Relaxed structures from a DFT study of the etch step (*Si)3Si• + HF(g) → (*Si)3SiF + H(g) (the dangling bond taking F from HF) on Si(111), with one H on each top Si atom

They can include metastable forms and reference structures, such as a clean host or a free molecule. Learned potentials proposed many of the starting structures, and made any amorphous part.

A slab (H17Si54, net moment 1 μB), relaxed in r2SCAN+rVV10 with the first 27 atoms held:
71
Lattice="11.531 0 0 -5.7655 9.9861 0 0 0 22.5" pbc="T T F"
H 1.922 1.11 6
H 5.765 1.11 6
H 9.609 1.11 6
H 0 4.438 6
H 3.844 4.438 6
H 7.687 4.438 6
H -1.922 7.767 6
H 1.922 7.767 6
H 5.766 7.767 6
Si 1.922 1.11 7.496
Si 5.765 1.11 7.496
Si 9.609 1.11 7.496
Si 0 4.438 7.496
Si 3.844 4.438 7.496
Si 7.687 4.438 7.496
Si -1.922 7.767 7.496
Si 1.922 7.767 7.496
Si 5.766 7.767 7.496
Si 0 0 8.28
Si 3.844 0 8.28
Si 7.687 0 8.28
Si -1.922 3.329 8.28
Si 1.922 3.329 8.28
Si 5.766 3.329 8.28
Si -3.844 6.657 8.28
Si 0 6.657 8.28
Si 3.844 6.657 8.28
Si 0 0 10.629
Si 7.688 0 10.629
Si -1.921 3.328 10.629
Si 1.923 3.329 10.633
Si 5.765 3.329 10.633
Si -3.841 6.659 10.627
Si -0.002 6.658 10.627
Si 3.844 6.656 10.633
Si -1.922 9.984 10.627
Si 0.001 2.219 11.416
Si 3.844 2.215 11.416
Si 7.688 2.219 11.416
Si -1.921 5.548 11.414
Si 1.919 5.549 11.416
Si 5.77 5.549 11.417
Si -3.843 8.876 11.414
Si 0.001 8.876 11.414
Si 3.845 8.876 11.416
Si 0.001 2.219 13.768
Si 3.845 2.214 13.774
Si 7.689 2.218 13.767
Si -1.921 5.547 13.765
Si 1.919 5.55 13.774
Si 5.771 5.549 13.775
Si -3.843 8.876 13.765
Si 0.001 8.876 13.765
Si 3.845 8.876 13.768
Si 1.921 1.107 14.533
Si 5.77 1.107 14.532
Si 9.611 1.109 14.53
Si -0.001 4.436 14.532
Si 3.845 4.437 14.465
Si 7.692 4.436 14.532
Si -1.92 7.766 14.528
Si 1.923 7.769 14.532
Si 5.767 7.769 14.533
H 1.918 1.102 16.028
H 5.773 1.102 16.028
H 9.611 1.109 16.025
H -0.007 4.436 16.028
H 7.698 4.435 16.028
H -1.92 7.766 16.023
H 1.921 7.774 16.028
H 5.77 7.774 16.028

A slab (H17Si54, net moment 1 μB), relaxed in r2SCAN+rVV10 with the first 27 atoms held:
71
Lattice="11.531 0 0 -5.7655 9.9861 0 0 0 25" pbc="T T F"
H 1.922 1.11 6
H 5.765 1.11 6
H 9.609 1.11 6
H 0 4.438 6
H 3.844 4.438 6
H 7.687 4.438 6
H -1.922 7.767 6
H 1.922 7.767 6
H 5.766 7.767 6
Si 1.922 1.11 7.496
Si 5.765 1.11 7.496
Si 9.609 1.11 7.496
Si 0 4.438 7.496
Si 3.844 4.438 7.496
Si 7.687 4.438 7.496
Si -1.922 7.767 7.496
Si 1.922 7.767 7.496
Si 5.766 7.767 7.496
Si 0 0 8.28
Si 3.844 0 8.28
Si 7.687 0 8.28
Si -1.922 3.329 8.28
Si 1.922 3.329 8.28
Si 5.766 3.329 8.28
Si -3.844 6.657 8.28
Si 0 6.657 8.28
Si 3.844 6.657 8.28
Si 0 0 10.629
Si 7.688 0 10.629
Si -1.921 3.328 10.629
Si 1.923 3.329 10.633
Si 5.765 3.329 10.633
Si -3.841 6.659 10.627
Si -0.002 6.659 10.627
Si 3.844 6.656 10.633
Si -1.922 9.984 10.627
Si 0.001 2.219 11.416
Si 3.844 2.215 11.416
Si 7.688 2.219 11.416
Si -1.921 5.548 11.414
Si 1.919 5.549 11.416
Si 5.77 5.549 11.417
Si -3.843 8.876 11.414
Si 0.001 8.876 11.414
Si 3.845 8.876 11.416
Si 0.001 2.219 13.768
Si 3.845 2.214 13.774
Si 7.689 2.218 13.767
Si -1.921 5.547 13.765
Si 1.919 5.55 13.774
Si 5.771 5.549 13.775
Si -3.843 8.876 13.765
Si 0.001 8.876 13.765
Si 3.845 8.876 13.768
Si 1.921 1.107 14.533
Si 5.77 1.107 14.532
Si 9.611 1.109 14.53
Si -0.001 4.436 14.532
Si 3.845 4.437 14.465
Si 7.692 4.436 14.532
Si -1.92 7.766 14.528
Si 1.923 7.769 14.532
Si 5.767 7.769 14.533
H 1.918 1.102 16.028
H 5.773 1.102 16.028
H 9.611 1.109 16.025
H -0.007 4.436 16.028
H 7.698 4.435 16.028
H -1.92 7.766 16.023
H 1.921 7.774 16.028
H 5.77 7.774 16.028

A slab (FH18Si54, net moment 1 μB), relaxed in r2SCAN+rVV10 with the first 27 atoms held:
73
Lattice="11.531 0 0 -5.7655 9.9861 0 0 0 25" pbc="T T F"
H 1.922 1.11 6
H 5.765 1.11 6
H 9.609 1.11 6
H 0 4.438 6
H 3.844 4.438 6
H 7.687 4.438 6
H -1.922 7.767 6
H 1.922 7.767 6
H 5.766 7.767 6
Si 1.922 1.11 7.496
Si 5.765 1.11 7.496
Si 9.609 1.11 7.496
Si 0 4.438 7.496
Si 3.844 4.438 7.496
Si 7.687 4.438 7.496
Si -1.922 7.767 7.496
Si 1.922 7.767 7.496
Si 5.766 7.767 7.496
Si 0 0 8.28
Si 3.844 0 8.28
Si 7.687 0 8.28
Si -1.922 3.329 8.28
Si 1.922 3.329 8.28
Si 5.766 3.329 8.28
Si -3.844 6.657 8.28
Si 0 6.657 8.28
Si 3.844 6.657 8.28
Si -1.922 3.328 10.629
Si 1.921 3.329 10.633
Si 5.767 3.329 10.633
Si -3.839 6.66 10.626
Si -0.004 6.659 10.627
Si 3.844 6.659 10.633
Si -1.922 9.981 10.626
Si 1.923 9.985 10.63
Si 5.765 9.985 10.63
Si 0 2.218 11.417
Si 3.845 2.214 11.411
Si 7.689 2.218 11.417
Si -1.921 5.547 11.417
Si 1.918 5.551 11.412
Si 5.77 5.551 11.413
Si -3.843 8.876 11.414
Si 0.001 8.877 11.414
Si 3.844 8.876 11.423
Si 0 2.217 13.768
Si 3.845 2.195 13.769
Si 7.691 2.217 13.768
Si -1.921 5.548 13.769
Si 1.907 5.559 13.772
Si 5.782 5.558 13.772
Si -3.844 8.872 13.764
Si 0.002 8.872 13.763
Si 3.845 8.874 13.777
Si 3.845 4.431 14.402
Si 1.916 1.102 14.533
Si 5.775 1.102 14.533
Si 9.611 1.108 14.535
Si -0.003 4.433 14.536
Si 7.694 4.433 14.536
Si -1.92 7.767 14.53
Si 1.921 7.774 14.545
Si 5.769 7.773 14.546
H 1.921 1.101 16.028
H 5.771 1.1 16.027
H 9.611 1.114 16.03
H -0.001 4.435 16.03
H 7.693 4.434 16.03
H -1.92 7.769 16.025
H 1.903 7.777 16.037
H 5.787 7.777 16.037
H 3.844 5.361 16.664
F 3.842 6.031 17.318

A slab (FH18Si54, net moment 1 μB), relaxed in r2SCAN+rVV10 with the first 27 atoms held:
73
Lattice="11.531 0 0 -5.7655 9.9861 0 0 0 25" pbc="T T F"
H 1.922 1.11 6
H 5.765 1.11 6
H 9.609 1.11 6
H 0 4.438 6
H 3.844 4.438 6
H 7.687 4.438 6
H -1.922 7.767 6
H 1.922 7.767 6
H 5.766 7.767 6
Si 1.922 1.11 7.496
Si 5.765 1.11 7.496
Si 9.609 1.11 7.496
Si 0 4.438 7.496
Si 3.844 4.438 7.496
Si 7.687 4.438 7.496
Si -1.922 7.767 7.496
Si 1.922 7.767 7.496
Si 5.766 7.767 7.496
Si 0 0 8.28
Si 3.844 0 8.28
Si 7.687 0 8.28
Si -1.922 3.329 8.28
Si 1.922 3.329 8.28
Si 5.766 3.329 8.28
Si -3.844 6.657 8.28
Si 0 6.657 8.28
Si 3.844 6.657 8.28
Si -0.001 0.001 10.63
Si 7.688 0 10.63
Si -1.923 3.329 10.629
Si 1.923 3.331 10.633
Si 5.766 3.329 10.632
Si -3.841 6.657 10.624
Si -0.001 6.658 10.627
Si 3.842 6.655 10.633
Si -1.92 9.983 10.627
Si 0.001 2.22 11.417
Si 3.844 2.215 11.416
Si 7.688 2.218 11.418
Si -1.921 5.548 11.412
Si 1.919 5.549 11.423
Si 5.77 5.55 11.414
Si -3.843 8.874 11.407
Si 0.001 8.875 11.415
Si 3.844 8.875 11.416
Si -0.009 2.226 13.77
Si 3.854 2.221 13.774
Si 7.688 2.219 13.77
Si -1.921 5.545 13.76
Si 1.917 5.549 13.783
Si 5.773 5.549 13.77
Si -3.842 8.86 13.756
Si 0.003 8.875 13.766
Si 3.843 8.875 13.768
Si 1.92 1.099 14.489
Si 5.771 1.104 14.536
Si 9.608 1.106 14.533
Si -0.005 4.442 14.544
Si 3.848 4.444 14.467
Si 7.693 4.437 14.533
Si -1.917 7.762 14.527
Si 1.923 7.769 14.538
Si 5.764 7.767 14.532
H 1.912 1.048 15.999
H 5.77 1.101 16.031
H 9.611 1.106 16.028
H -0.035 4.445 16.036
H 7.699 4.44 16.028
H -1.925 7.765 16.022
H 1.921 7.779 16.032
H 5.775 7.774 16.027
H 2.184 2.485 16.81
F 2.326 3.335 17.162

A slab (FH18Si54, net moment 1 μB), relaxed in r2SCAN+rVV10 with the first 27 atoms held:
73
Lattice="11.531 0 0 -5.7655 9.9861 0 0 0 25" pbc="T T F"
H 1.922 1.11 6
H 5.765 1.11 6
H 9.609 1.11 6
H 0 4.438 6
H 3.844 4.438 6
H 7.687 4.438 6
H -1.922 7.767 6
H 1.922 7.767 6
H 5.766 7.767 6
Si 1.922 1.11 7.496
Si 5.765 1.11 7.496
Si 9.609 1.11 7.496
Si 0 4.438 7.496
Si 3.844 4.438 7.496
Si 7.687 4.438 7.496
Si -1.922 7.767 7.496
Si 1.922 7.767 7.496
Si 5.766 7.767 7.496
Si 0 0 8.28
Si 3.844 0 8.28
Si 7.687 0 8.28
Si -1.922 3.329 8.28
Si 1.922 3.329 8.28
Si 5.766 3.329 8.28
Si -3.844 6.657 8.28
Si 0 6.657 8.28
Si 3.844 6.657 8.28
Si 7.688 0 10.629
Si -1.922 3.328 10.629
Si 1.924 3.329 10.633
Si 5.765 3.33 10.633
Si -3.843 6.66 10.626
Si -0.001 6.659 10.627
Si 3.844 6.656 10.633
Si -1.922 9.984 10.626
Si 5.765 9.984 10.629
Si 0.001 2.218 11.412
Si 3.845 2.214 11.417
Si 7.687 2.218 11.417
Si -1.922 5.549 11.408
Si 1.919 5.549 11.419
Si 5.77 5.55 11.418
Si -3.842 8.877 11.416
Si 0.001 8.877 11.414
Si 3.844 8.875 11.419
Si 0.002 2.207 13.763
Si 3.848 2.214 13.775
Si 7.688 2.218 13.768
Si -1.931 5.555 13.758
Si 1.93 5.554 13.78
Si 5.772 5.551 13.775
Si -3.843 8.877 13.768
Si 0.004 8.876 13.764
Si 3.845 8.874 13.771
Si 1.925 1.108 14.536
Si 5.771 1.106 14.535
Si 9.609 1.107 14.532
Si -0.007 4.435 14.493
Si 3.852 4.435 14.47
Si 7.691 4.435 14.534
Si -1.918 7.771 14.528
Si 1.923 7.772 14.542
Si 5.768 7.769 14.538
H 1.916 1.108 16.031
H 5.775 1.1 16.029
H 9.614 1.112 16.027
H -0.059 4.421 16
H 7.706 4.438 16.028
H -1.916 7.762 16.024
H 1.916 7.78 16.035
H 5.772 7.775 16.033
H 1.325 4.811 16.916
F 2.117 5.025 17.355

A slab (FH18Si54, net moment 1 μB), relaxed in r2SCAN+rVV10 with the first 27 atoms held:
73
Lattice="11.531 0 0 -5.7655 9.9861 0 0 0 25" pbc="T T F"
H 1.922 1.11 6
H 5.765 1.11 6
H 9.609 1.11 6
H 0 4.438 6
H 3.844 4.438 6
H 7.687 4.438 6
H -1.922 7.767 6
H 1.922 7.767 6
H 5.766 7.767 6
Si 1.922 1.11 7.496
Si 5.765 1.11 7.496
Si 9.609 1.11 7.496
Si 0 4.438 7.496
Si 3.844 4.438 7.496
Si 7.687 4.438 7.496
Si -1.922 7.767 7.496
Si 1.922 7.767 7.496
Si 5.766 7.767 7.496
Si 0 0 8.28
Si 3.844 0 8.28
Si 7.687 0 8.28
Si -1.922 3.329 8.28
Si 1.922 3.329 8.28
Si 5.766 3.329 8.28
Si -3.844 6.657 8.28
Si 0 6.657 8.28
Si 3.844 6.657 8.28
Si 0 0 10.63
Si 7.688 0 10.63
Si -1.921 3.328 10.629
Si 1.921 3.329 10.632
Si 5.767 3.328 10.632
Si -3.839 6.66 10.627
Si -0.004 6.66 10.628
Si 3.843 6.658 10.632
Si -1.922 9.981 10.628
Si 0 2.218 11.418
Si 3.844 2.214 11.411
Si 7.689 2.218 11.418
Si -1.921 5.547 11.418
Si 1.918 5.55 11.413
Si 5.77 5.55 11.411
Si -3.844 8.876 11.418
Si 0.001 8.876 11.418
Si 3.844 8.877 11.418
Si 0 2.22 13.768
Si 3.845 2.199 13.77
Si 7.69 2.218 13.769
Si -1.918 5.548 13.769
Si 1.906 5.557 13.773
Si 5.784 5.557 13.769
Si -3.841 8.875 13.769
Si 0.002 8.873 13.769
Si 3.843 8.877 13.769
Si 3.848 4.436 14.407
Si 1.916 1.106 14.536
Si 5.773 1.104 14.535
Si 9.612 1.108 14.533
Si -0.003 4.433 14.543
Si 7.696 4.434 14.535
Si -1.919 7.766 14.534
Si 1.924 7.772 14.543
Si 5.766 7.774 14.536
H 1.921 1.107 16.03
H 5.769 1.106 16.03
H 9.611 1.109 16.028
H -0.004 4.435 16.035
H 7.691 4.437 16.03
H -1.918 7.765 16.029
H 1.922 7.772 16.036
H 5.767 7.769 16.031
H 3.041 4.902 16.717
F 2.53 5.205 17.438
